Relaxed structures from a DFT study of an O vacancy near the interface of SiO2 on the polar faces of 4H-SiC

They can include metastable forms and reference structures, such as a clean host or a free molecule. Learned potentials proposed many of the starting structures, and made any amorphous part.

A periodic cell (C91H8O62Si120, charge +1, net moment 1 μB), relaxed in r2SCAN:
281
Lattice="11.0972 0 0 -0.4268 11.089 0 -0.8096 0.6209 25.9901" pbc="T T T"
C 4.078 4.639 0.49
C 4.958 1.636 0.625
C 3.188 7.633 0.607
C 10.87 0.12 0.749
C 7.983 1.055 0.713
C 1.903 2.39 0.743
C 0.988 5.311 0.704
C 6.177 6.87 0.686
C 8.297 9.036 0.688
C 2.337 10.572 0.742
C 10.032 3.063 0.77
C 7.049 3.898 0.764
C 9.207 6.076 0.787
C 0.203 8.299 0.788
C 5.321 9.822 0.77
Si 3.646 2.902 1.213
Si 2.773 5.864 1.155
Si 6.611 2.183 1.334
Si 5.752 5.138 1.28
Si 7.869 7.335 1.338
Si 4.893 8.092 1.318
Si 1.915 8.83 1.325
Si 7.049 10.332 1.251
Si 4.051 11.051 1.347
Si 1.476 0.669 1.366
Si 0.621 3.588 1.367
Si 8.754 4.326 1.372
Si -0.207 6.601 1.425
Si 9.999 9.511 1.364
Si 9.651 1.375 1.478
C 3.633 2.9 3.149
C 2.763 5.847 3.114
C 1.481 0.673 3.249
C 6.608 2.154 3.223
C 0.632 3.615 3.249
C 8.748 4.363 3.248
C 5.739 5.115 3.184
C 7.889 7.323 3.222
C 4.89 8.075 3.205
C 1.918 8.811 3.219
C 10.013 9.526 3.248
C 7.047 10.317 3.178
C 4.048 11.04 3.23
C 9.614 1.393 3.317
C -0.209 6.576 3.277
Si 3.196 1.183 3.848
Si 5.319 3.391 3.833
Si 2.353 4.13 3.811
Si 7.447 5.599 3.845
Si 4.458 6.346 3.815
Si 1.51 7.079 3.843
Si 6.601 8.577 3.826
Si 6.181 0.433 3.852
Si 0.221 1.901 3.911
Si 8.309 2.638 3.879
Si 10.455 4.849 3.882
Si 9.592 7.811 3.881
Si 3.617 9.312 3.856
Si 0.63 10.032 3.872
Si 8.736 10.757 3.889
C 6.175 0.418 5.748
C 5.318 3.381 5.737
C 2.35 4.126 5.728
C 7.447 5.596 5.739
C 4.459 6.344 5.723
C 1.5 7.075 5.742
C 6.596 8.566 5.729
C 3.19 1.173 5.754
C 0.207 1.898 5.788
C 8.302 2.633 5.763
C 10.449 4.85 5.764
C 9.591 7.808 5.765
C 3.613 9.305 5.754
C 0.628 10.031 5.769
C 8.73 10.756 5.772
Si 1.488 0.669 6.403
Si 9.585 1.396 6.385
Si 6.591 2.137 6.376
Si 3.618 2.892 6.386
Si 0.646 3.628 6.38
Si 8.733 4.361 6.371
Si 5.735 5.11 6.36
Si 2.768 5.843 6.381
Si -0.21 6.578 6.371
Si 7.87 7.327 6.361
Si 4.89 8.067 6.37
Si 1.914 8.799 6.389
Si 10.017 9.532 6.398
Si 7.02 10.278 6.394
Si 4.042 11.026 6.39
C 8.729 4.357 8.249
C 5.724 5.112 8.246
C -0.213 6.582 8.249
C 7.859 7.332 8.238
C 1.478 0.67 8.295
C 9.576 1.392 8.259
C 6.578 2.127 8.262
C 3.612 2.885 8.289
C 0.644 3.627 8.262
C 2.758 5.841 8.283
C 4.884 8.065 8.267
C 1.906 8.798 8.282
C 10.01 9.536 8.283
C 7.011 10.28 8.287
C 4.032 11.021 8.29
Si 6.99 3.856 8.846
Si 9.162 6.113 8.833
Si 7.873 0.917 8.923
Si 1.909 2.398 8.937
Si 10.038 3.106 8.859
Si 4.032 4.605 8.929
Si 1.052 5.344 8.92
Si 6.161 6.83 8.897
Si 3.187 7.564 8.926
Si 0.198 8.299 8.91
Si 8.294 9.045 8.909
Si 5.305 9.783 8.931
Si 2.33 10.521 8.928
Si -0.664 11.265 8.917
Si 4.88 1.649 8.951
C 10.044 3.093 10.722
C 6.974 3.846 10.697
C 9.153 6.118 10.682
C 7.869 0.922 10.833
C 1.899 2.405 10.846
C 4.027 4.603 10.839
C 1.043 5.338 10.831
C 6.153 6.828 10.795
C 3.182 7.564 10.833
C 0.186 8.293 10.8
C 8.285 9.043 10.802
C 5.296 9.782 10.837
C 2.317 10.521 10.819
C -0.676 11.273 10.808
C 4.87 1.647 10.884
Si 8.719 4.356 11.119
Si 1.461 0.673 11.437
Si 5.758 5.091 11.41
Si -0.268 6.559 11.414
Si 7.868 7.298 11.401
Si 1.886 8.797 11.445
Si 10.001 9.542 11.409
Si 9.576 1.426 11.47
Si 6.594 2.163 11.472
Si 3.588 2.895 11.531
Si 0.592 3.619 11.48
Si 2.752 5.841 11.476
Si 4.885 8.06 11.486
Si 7.006 10.279 11.453
Si 4.006 10.996 11.51
C 8.728 4.331 12.842
C 1.46 0.666 13.296
C 5.801 5.073 13.289
C -0.299 6.527 13.314
C 7.883 7.264 13.293
C 1.863 8.789 13.321
C 9.998 9.552 13.273
C 7.001 10.275 13.336
C 9.57 1.448 13.442
C 6.605 2.171 13.404
C 0.55 3.616 13.434
C 2.769 5.852 13.38
C 4.896 8.05 13.431
C 3.998 10.974 13.437
C 3.564 2.907 13.503
Si 7.62 5.433 13.82
Si 8.339 2.875 13.906
Si 10.18 4.788 13.877
Si 1.404 7.066 13.925
Si 9.577 7.809 13.859
Si 0.593 10.033 13.914
Si 8.709 10.775 13.938
Si 6.151 0.422 13.993
Si 3.135 1.132 14.027
Si 0.208 1.861 14.029
Si 5.332 3.407 13.995
Si 4.538 6.292 13.952
Si 6.639 8.522 13.974
Si 2.228 4.192 14.076
Si 3.533 9.211 14.088
C 8.702 4.406 15.169
H 1.243 7.135 15.372
O 9.512 7.943 15.486
O 6.041 0.422 15.607
O 5.501 3.621 15.623
O 4.779 6.155 15.578
O 6.959 8.562 15.603
O 0.62 10.178 15.56
O 8.709 10.522 15.565
O 2.9 0.981 15.66
O 0.395 1.63 15.688
O 1.958 4.494 15.684
O 3.289 8.951 15.709
Si 8.457 9.01 16.126
Si 1.467 0.494 16.294
H 8.68 4.448 16.255
Si 5.161 4.906 16.554
H 10.372 1.767 17.092
Si 2.371 5.141 17.125
O 2.436 6.755 17.127
Si 6.2 0.751 17.171
Si 3.053 8.259 17.19
O 7.414 1.806 17.315
O 3.846 4.555 17.423
O 6.239 5.273 17.693
O 8.726 8.972 17.683
O 4.857 1.447 17.764
O 4.541 8.193 17.825
O 9.982 1.54 17.948
O 6.072 10.421 17.904
O 1.068 11.4 17.903
O 2.035 9.072 18.173
O 1.461 4.598 18.346
Si 8.575 2.168 18.382
O 8.695 3.788 18.524
O 8.889 6.488 18.721
Si 5.568 9.091 18.69
Si 8.419 8.025 18.949
Si 1.306 10.242 19.083
Si 4.491 2.201 19.155
O 2.922 2.575 19.231
O 6.815 8.165 19.167
Si 5.837 5.022 19.288
O 5.419 3.472 19.444
Si 8.657 5.081 19.504
Si 1.84 3.689 19.649
O 8.139 1.452 19.767
H 4.796 5.934 19.753
O 4.762 9.565 19.989
O 9.309 8.644 20.132
O 0.48 3 20.192
O 7.184 5.207 20.166
O 4.853 1.155 20.322
O 2.385 10.628 20.281
Si -0.725 9.775 20.619
O 9.757 4.872 20.666
Si 3.967 10.752 20.715
O 2.429 4.6 20.885
O 9.441 11.035 21.128
Si 8.733 1.12 21.227
Si -0.55 3.605 21.302
O 9.502 2.463 21.736
O 1.084 6.679 21.726
O -0.049 9.072 21.942
O 7.428 0.796 22.173
Si 1.652 5.224 22.17
O 4.516 10.653 22.242
O 0.388 4.224 22.498
Si 0.255 7.679 22.69
Si 5.66 11.498 23.038
O 10.004 6.876 23.18
O 2.536 5.485 23.505
O 5.28 1.585 23.785
O 1.184 7.936 24.003
O 8.869 4.5 24.088
O 4.167 3.709 24.219
O 2.666 1.594 24.344
O 9.793 2.057 24.314
O 5.095 6.004 24.297
O 3.967 8.204 24.256
O 6.709 8.249 24.271
O 2.416 10.134 24.328
O 8.733 10.392 24.319
O 6.175 10.656 24.312
O 0.025 11.263 24.319
Si 9.628 5.927 24.431
Si 3.701 5.177 24.589
Si 4.129 2.204 24.715
Si 2.468 8.576 24.741
Si 5.344 7.525 24.803
Si 7.342 9.68 24.82
Si 1.527 11.339 24.884
Si 9.656 11.645 24.87
Si 8.823 3.152 25.026
O 7.468 2.163 25.311
O -0.067 5.706 25.268
O 8.589 6.8 25.341
H 1.01 3.02 25.638
H 6.267 4.504 25.659
H -0.629 8.869 25.683
H 4.478 10.452 25.667

A periodic cell (C91H8O62Si120, charge +2), relaxed in HSE06:
281
Lattice="11.0972 0 0 -0.4268 11.089 0 -0.8096 0.6209 25.9901" pbc="T T T"
C 4.058 4.64 0.524
C 4.92 1.642 0.679
C 0.97 5.302 0.737
C 6.161 6.867 0.721
C 3.176 7.633 0.659
C 8.28 9.029 0.738
C 10.845 0.111 0.785
C 7.955 1.048 0.75
C 1.883 2.384 0.779
C 10.011 3.053 0.799
C 7.029 3.892 0.793
C 9.18 6.064 0.828
C 0.184 8.29 0.824
C 5.302 9.822 0.804
C 2.312 10.56 0.777
Si 2.751 5.856 1.194
Si 3.618 2.905 1.266
Si 5.738 5.132 1.317
Si 7.031 10.33 1.299
Si 1.457 0.666 1.404
Si 6.592 2.18 1.373
Si 0.605 3.58 1.405
Si 8.732 4.318 1.415
Si 7.856 7.318 1.381
Si 4.883 8.092 1.364
Si 1.894 8.821 1.371
Si 9.987 9.498 1.411
Si 4.029 11.045 1.388
Si 9.626 1.367 1.519
Si -0.227 6.584 1.455
C 2.751 5.847 3.135
C 3.618 2.904 3.179
C 5.728 5.115 3.208
C 4.881 8.076 3.236
C 1.906 8.809 3.248
C 7.035 10.316 3.207
C 1.468 0.671 3.274
C 9.602 1.391 3.346
C 6.593 2.154 3.251
C 0.618 3.613 3.275
C 8.735 4.357 3.278
C -0.222 6.574 3.301
C 7.877 7.321 3.252
C 10.002 9.524 3.279
C 4.033 11.04 3.257
Si 2.34 4.131 3.834
Si 4.449 6.344 3.836
Si 6.171 0.432 3.875
Si 3.184 1.183 3.87
Si 0.21 1.899 3.933
Si 8.297 2.635 3.904
Si 5.31 3.391 3.856
Si 10.444 4.846 3.905
Si 7.439 5.596 3.869
Si 1.497 7.075 3.863
Si 9.584 7.806 3.903
Si 6.595 8.575 3.852
Si 3.608 9.31 3.88
Si 0.621 10.03 3.896
Si 8.727 10.754 3.914
C 5.315 3.384 5.75
C 2.345 4.13 5.739
C 4.457 6.346 5.733
C 6.595 8.57 5.744
C 6.173 0.421 5.761
C 3.186 1.178 5.766
C 0.203 1.902 5.802
C 8.299 2.635 5.779
C 10.445 4.854 5.778
C 7.446 5.599 5.754
C 1.497 7.077 5.752
C 9.589 7.812 5.779
C 3.611 9.308 5.767
C 0.625 10.034 5.784
C 8.728 10.759 5.788
Si 1.484 0.674 6.407
Si 9.582 1.4 6.391
Si 6.588 2.142 6.381
Si 3.615 2.898 6.388
Si 0.643 3.634 6.384
Si 8.731 4.365 6.378
Si 5.733 5.114 6.362
Si 2.766 5.848 6.383
Si -0.212 6.583 6.374
Si 7.87 7.332 6.366
Si 4.889 8.071 6.372
Si 1.911 8.803 6.392
Si 10.014 9.536 6.404
Si 7.019 10.282 6.399
Si 4.039 11.031 6.393
C 5.733 5.116 8.242
C -0.205 6.589 8.248
C 7.871 7.34 8.239
C 1.484 0.678 8.295
C 9.582 1.398 8.262
C 6.587 2.132 8.261
C 3.619 2.893 8.285
C 0.65 3.635 8.26
C 8.737 4.363 8.255
C 2.765 5.848 8.278
C 4.894 8.07 8.264
C 1.912 8.804 8.28
C 10.017 9.542 8.287
C 7.022 10.287 8.288
C 4.04 11.029 8.287
Si 10.047 3.112 8.847
Si 6.998 3.862 8.834
Si 9.171 6.122 8.822
Si 7.879 0.925 8.913
Si 4.889 1.661 8.932
Si 1.915 2.409 8.919
Si 4.041 4.617 8.909
Si 1.059 5.354 8.904
Si 6.174 6.834 8.877
Si 3.194 7.573 8.905
Si 0.204 8.308 8.899
Si 8.303 9.054 8.902
Si 5.317 9.792 8.91
Si 2.336 10.53 8.908
Si -0.659 11.273 8.905
C 10.061 3.101 10.71
C 6.992 3.851 10.688
C 9.175 6.127 10.672
C 7.883 0.93 10.826
C 1.914 2.42 10.826
C 4.048 4.62 10.815
C 1.061 5.352 10.812
C 6.183 6.83 10.769
C 3.202 7.577 10.809
C 0.202 8.304 10.792
C 8.303 9.054 10.801
C 5.32 9.793 10.812
C 2.333 10.534 10.798
C -0.663 11.282 10.799
C 4.887 1.662 10.862
Si 8.741 4.361 11.085
Si 1.477 0.685 11.393
Si 9.591 1.433 11.441
Si 6.611 2.168 11.446
Si 0.613 3.634 11.443
Si 5.782 5.098 11.374
Si 2.773 5.854 11.432
Si -0.246 6.568 11.388
Si 7.894 7.304 11.374
Si 4.92 8.061 11.419
Si 1.907 8.808 11.403
Si 10.022 9.551 11.39
Si 7.025 10.289 11.432
Si 4.032 11.008 11.448
Si 3.608 2.916 11.479
C 8.747 4.344 12.812
C 1.478 0.692 13.26
C 5.829 5.086 13.264
C 2.795 5.873 13.338
C -0.267 6.538 13.296
C 7.919 7.272 13.273
C 4.951 8.051 13.339
C 1.897 8.808 13.289
C 10.029 9.565 13.269
C 7.022 10.289 13.338
C 9.582 1.458 13.422
C 6.623 2.178 13.402
C 3.588 2.94 13.445
C 0.574 3.645 13.405
C 4.028 10.989 13.373
Si 10.202 4.803 13.837
Si 7.649 5.444 13.781
Si 9.613 7.815 13.832
Si 3.172 1.166 13.91
Si 8.363 2.889 13.864
Si 5.349 3.424 13.947
Si 4.562 6.311 13.874
Si 1.439 7.082 13.882
Si 6.677 8.521 13.928
Si 3.606 9.209 13.945
Si 0.634 10.055 13.872
Si 8.737 10.78 13.923
Si 6.159 0.43 13.955
Si 0.216 1.898 13.954
Si 2.257 4.22 14.028
C 8.729 4.412 15.129
H 1.305 7.163 15.335
O 4.773 6.2 15.522
O 9.554 7.937 15.471
O 0.699 10.245 15.532
O 5.941 0.418 15.608
O 2.967 1.076 15.555
O 0.386 1.698 15.635
O 5.476 3.636 15.594
O 6.99 8.545 15.574
O 3.551 8.861 15.564
O 8.727 10.504 15.564
O 2.022 4.554 15.658
Si 1.514 0.619 16.125
Si 8.485 8.983 16.091
H 8.717 4.457 16.214
Si 5.186 4.956 16.473
H 10.119 1.639 16.969
Si 3.333 8.207 17.013
Si 2.419 5.213 17.085
Si 6.056 0.53 17.172
O 2.447 6.852 17.153
O 3.899 4.659 17.413
O 7.02 1.732 17.587
O 6.291 5.322 17.602
O 8.725 8.885 17.68
O 1.751 0.566 17.751
O 9.674 1.348 17.775
O 4.712 7.952 17.828
O 6.061 10.229 17.838
O 2.689 9.46 17.85
O 4.491 0.909 17.99
O 1.553 4.613 18.323
Si 8.398 2.07 18.401
Si 2.595 10.934 18.409
O 8.639 3.672 18.503
O 8.955 6.391 18.714
Si 5.631 8.926 18.708
Si 8.432 7.898 18.892
O 5.525 3.382 19.139
Si 5.855 4.981 19.154
O 6.867 8.038 19.235
Si 4.551 2.161 19.267
O 3.021 2.599 19.372
Si 8.651 4.975 19.472
Si 1.898 3.749 19.652
H 4.775 5.779 19.719
O 8.139 1.392 19.849
O 4.902 9.543 20.002
O 2.71 10.881 20.029
O 7.168 5.136 20.092
O 0.543 3.02 20.15
O 9.229 8.533 20.189
O 5.169 1.215 20.402
O 9.735 4.778 20.638
Si 4.215 10.797 20.735
O 2.454 4.681 20.873
Si -0.488 3.579 21.282
Si 9.681 9.504 21.305
Si 8.588 1.225 21.369
O 9.053 10.904 21.456
O 9.615 2.397 21.732
O 1.048 6.694 21.784
Si 1.681 5.242 22.19
O -0.252 8.995 22.2
O 7.311 1.041 22.315
O 4.593 10.651 22.276
O 0.433 4.21 22.463
Si 0.233 7.553 22.871
O 9.958 6.779 23.242
Si 5.619 11.557 23.185
O 2.54 5.507 23.518
O 5.161 1.564 23.89
O 8.838 4.435 24.11
O 1.181 7.896 24.101
O 4.094 3.706 24.241
O 9.726 2.004 24.329
O 5.069 6.007 24.324
O 3.951 8.213 24.295
O 6.677 8.264 24.294
O 2.358 10.119 24.339
O 8.718 10.345 24.343
O -0.015 11.236 24.345
O 2.589 1.594 24.395
O 6.189 10.674 24.373
Si 9.567 5.848 24.524
Si 3.682 5.183 24.643
Si 4.028 2.226 24.809
Si 2.47 8.583 24.823
Si 5.324 7.521 24.854
Si 7.324 9.663 24.897
Si 1.482 11.323 24.936
Si 9.626 11.617 24.928
Si 8.786 3.107 25.08
O -0.106 5.681 25.309
O 7.43 2.142 25.358
O 8.519 6.736 25.376
H 0.996 3.015 25.675
H 6.253 4.5 25.69
H -0.647 8.873 25.72
H 4.457 10.451 25.704

A periodic cell (C91H8O62Si120, charge +1, net moment 1 μB), relaxed in HSE06:
281
Lattice="11.0972 0 0 -0.4268 11.089 0 -0.8096 0.6209 25.9901" pbc="T T T"
C 4.066 4.643 0.512
C 3.178 7.637 0.642
C 7.969 1.059 0.738
C 4.939 1.642 0.659
C 0.978 5.312 0.731
C 6.164 6.873 0.714
C 8.282 9.041 0.715
C 10.856 0.123 0.778
C 1.892 2.39 0.772
C 10.021 3.063 0.797
C 7.037 3.9 0.788
C 9.191 6.078 0.814
C 0.19 8.299 0.816
C 5.312 9.827 0.793
C 2.322 10.57 0.771
Si 3.632 2.906 1.247
Si 2.759 5.861 1.184
Si 5.743 5.138 1.306
Si 4.886 8.096 1.349
Si 7.04 10.338 1.285
Si 1.465 0.672 1.396
Si 6.603 2.186 1.363
Si 0.614 3.589 1.397
Si 8.742 4.33 1.401
Si -0.219 6.593 1.448
Si 7.861 7.33 1.363
Si 1.901 8.828 1.359
Si 9.989 9.509 1.393
Si 4.04 11.052 1.376
Si 9.637 1.376 1.509
C 2.756 5.85 3.131
C 6.598 2.158 3.244
C 3.625 2.905 3.17
C 5.732 5.119 3.202
C 7.881 7.327 3.241
C 4.883 8.08 3.227
C 1.91 8.813 3.241
C 7.039 10.321 3.199
C 4.039 11.043 3.25
C 1.473 0.675 3.27
C 9.606 1.396 3.34
C 0.624 3.617 3.27
C 8.74 4.364 3.27
C -0.217 6.579 3.297
C 10.004 9.529 3.268
Si 5.314 3.394 3.85
Si 2.346 4.133 3.828
Si 4.452 6.348 3.83
Si 6.597 8.579 3.842
Si 6.175 0.436 3.869
Si 3.189 1.186 3.864
Si 0.215 1.903 3.928
Si 8.302 2.64 3.897
Si 10.449 4.851 3.899
Si 7.441 5.601 3.86
Si 1.502 7.078 3.858
Si 9.586 7.811 3.896
Si 3.611 9.314 3.873
Si 0.623 10.033 3.889
Si 8.73 10.758 3.906
C 5.315 3.385 5.747
C 2.347 4.13 5.737
C 7.444 5.601 5.749
C 4.456 6.348 5.731
C 6.593 8.571 5.739
C 6.172 0.421 5.758
C 3.187 1.178 5.764
C 0.204 1.902 5.799
C 8.299 2.637 5.774
C 10.446 4.854 5.775
C 1.497 7.078 5.751
C 9.588 7.812 5.775
C 3.61 9.309 5.764
C 0.624 10.034 5.78
C 8.727 10.759 5.783
Si 1.485 0.673 6.406
Si 9.581 1.4 6.388
Si 6.588 2.142 6.379
Si 3.615 2.897 6.389
Si 0.644 3.633 6.383
Si 8.73 4.366 6.375
Si 5.731 5.116 6.362
Si 2.766 5.848 6.385
Si -0.213 6.583 6.373
Si 7.867 7.332 6.364
Si 4.888 8.072 6.372
Si 1.911 8.803 6.392
Si 10.013 9.536 6.402
Si 7.017 10.282 6.398
Si 4.039 11.031 6.393
C 5.727 5.115 8.244
C -0.21 6.586 8.247
C 7.863 7.337 8.238
C 1.481 0.674 8.295
C 9.578 1.395 8.259
C 6.581 2.13 8.261
C 3.615 2.889 8.288
C 0.647 3.632 8.26
C 8.732 4.361 8.252
C 2.761 5.845 8.282
C 4.888 8.068 8.267
C 1.909 8.801 8.282
C 10.013 9.539 8.285
C 7.015 10.284 8.288
C 4.035 11.025 8.289
Si 10.042 3.11 8.847
Si 6.992 3.861 8.834
Si 9.164 6.119 8.823
Si 7.875 0.922 8.913
Si 4.883 1.655 8.939
Si 1.911 2.404 8.925
Si 4.035 4.611 8.917
Si 1.054 5.349 8.91
Si 6.165 6.834 8.886
Si 3.19 7.569 8.915
Si 0.2 8.304 8.9
Si 8.297 9.05 8.901
Si 5.309 9.788 8.92
Si 2.333 10.527 8.916
Si -0.663 11.27 8.907
C 10.052 3.096 10.707
C 6.982 3.849 10.685
C 9.162 6.123 10.671
C 7.877 0.925 10.823
C 1.907 2.41 10.833
C 4.037 4.609 10.826
C 1.052 5.343 10.819
C 6.165 6.831 10.783
C 3.192 7.568 10.82
C 0.194 8.296 10.79
C 8.293 9.047 10.795
C 5.307 9.786 10.826
C 2.326 10.526 10.807
C -0.668 11.276 10.799
C 4.879 1.652 10.87
Si 8.732 4.356 11.087
Si 1.47 0.676 11.408
Si 9.585 1.428 11.444
Si 6.605 2.166 11.447
Si 5.771 5.093 11.386
Si 2.764 5.843 11.449
Si -0.258 6.561 11.392
Si 7.881 7.3 11.381
Si 1.896 8.799 11.414
Si 10.012 9.543 11.387
Si 7.018 10.282 11.433
Si 3.6 2.9 11.5
Si 0.602 3.622 11.452
Si 4.9 8.059 11.456
Si 4.02 11.001 11.478
C 8.737 4.339 12.812
C 1.471 0.674 13.274
C 5.816 5.079 13.27
C -0.286 6.53 13.295
C 7.898 7.267 13.279
C 1.878 8.793 13.294
C 10.011 9.556 13.258
C 7.015 10.28 13.324
C 9.577 1.454 13.421
C 6.619 2.176 13.382
C 0.56 3.624 13.409
C 2.782 5.856 13.356
C 4.917 8.05 13.4
C 4.016 10.981 13.409
C 3.579 2.916 13.47
Si 10.191 4.791 13.84
Si 7.636 5.435 13.787
Si 9.593 7.81 13.834
Si 8.353 2.882 13.867
Si 4.552 6.293 13.915
Si 1.419 7.067 13.89
Si 6.66 8.525 13.946
Si 0.611 10.036 13.873
Si 8.725 10.778 13.912
Si 6.168 0.43 13.963
Si 3.155 1.143 13.97
Si 0.213 1.874 13.981
Si 5.347 3.412 13.957
Si 2.243 4.193 14.034
Si 3.56 9.213 14.016
C 8.718 4.405 15.128
H 1.266 7.14 15.34
O 9.535 7.945 15.468
O 0.653 10.189 15.531
O 8.732 10.522 15.548
O 6.059 0.441 15.587
O 2.927 1.011 15.612
O 5.512 3.622 15.592
O 4.779 6.156 15.553
O 6.982 8.565 15.583
O 3.347 8.934 15.646
O 0.395 1.646 15.656
O 1.987 4.479 15.655
Si 8.479 9.009 16.09
Si 1.488 0.529 16.188
H 8.701 4.446 16.213
Si 5.178 4.905 16.512
Si 6.2 0.761 17.142
H 10.36 1.736 17.075
Si 2.398 5.122 17.084
O 2.46 6.741 17.099
Si 3.143 8.202 17.076
O 7.416 1.8 17.341
O 3.873 4.554 17.405
O 6.252 5.271 17.661
O 8.738 8.961 17.665
O 4.856 1.45 17.751
O 4.592 8.162 17.777
O 1.139 11.451 17.829
O 9.99 1.533 17.944
O 6.056 10.431 17.89
O 2.161 9.083 18.068
O 1.491 4.6 18.319
Si 8.589 2.166 18.382
O 8.713 3.783 18.525
O 8.911 6.494 18.715
Si 5.569 9.093 18.651
Si 8.386 8.006 18.898
Si 1.591 10.319 18.881
Si 4.509 2.222 19.135
O 6.802 8.163 19.143
Si 5.845 5.028 19.249
O 2.943 2.593 19.251
O 5.446 3.476 19.429
Si 8.666 5.08 19.491
Si 1.86 3.72 19.639
H 4.803 5.934 19.721
O 8.167 1.46 19.782
O 4.748 9.556 19.951
O 7.191 5.223 20.132
O 0.497 3.03 20.181
O 9.193 8.635 20.164
O 2.418 10.653 20.223
O 4.874 1.16 20.292
O 9.765 4.891 20.652
Si 4.023 10.765 20.703
O 2.435 4.649 20.862
Si 10.034 9.704 20.953
Si 8.64 1.227 21.292
Si -0.527 3.639 21.292
O 9.263 11.029 21.328
O 9.52 2.503 21.735
O 1.079 6.701 21.756
O -0.154 9.033 22.062
O 7.336 0.94 22.203
Si 1.678 5.242 22.173
O 4.53 10.664 22.226
O 0.415 4.239 22.48
Si 0.246 7.615 22.789
Si 5.617 11.531 23.088
O 9.991 6.828 23.224
O 2.551 5.497 23.503
O 5.207 1.572 23.834
O 8.858 4.474 24.115
O 1.185 7.928 24.052
O 4.132 3.71 24.239
O 9.755 2.037 24.328
O 5.079 6.012 24.32
O 3.955 8.214 24.286
O 6.686 8.262 24.297
O 2.38 10.133 24.344
O 8.718 10.386 24.343
O 6.178 10.664 24.305
O 0.001 11.258 24.344
O 2.624 1.598 24.381
Si 9.601 5.893 24.496
Si 3.692 5.183 24.623
Si 4.076 2.217 24.771
Si 5.329 7.528 24.842
Si 2.467 8.587 24.796
Si 7.325 9.683 24.859
Si 1.5 11.338 24.926
Si 9.636 11.64 24.913
Si 8.805 3.135 25.068
O 7.45 2.159 25.35
O -0.084 5.697 25.303
O 8.556 6.772 25.368
H 1.001 3.019 25.668
H 6.258 4.508 25.684
H -0.641 8.876 25.712
H 4.47 10.457 25.692
